Relaxed crystal structures

ZnPtO2 (C2/m), relaxed in HSE06:
{"group": "C2/m", "cell": {"a": 5.963, "b": 3.04, "c": 5.946, "beta": 122.92}, "sites": [["Zn", "2a", 0, 0, 0], ["Pt", "2d", 0, 0.5, 0.5], ["O", "4i", 0.8485, 0, 0.2243]]}

MgPtO2 (C2/m), relaxed in HSE06:
{"group": "C2/m", "cell": {"a": 5.889, "b": 2.97, "c": 6.122, "beta": 125.04}, "sites": [["Mg", "2a", 0, 0, 0], ["Pt", "2d", 0, 0.5, 0.5], ["O", "4i", 0.8206, 0, 0.2156]]}
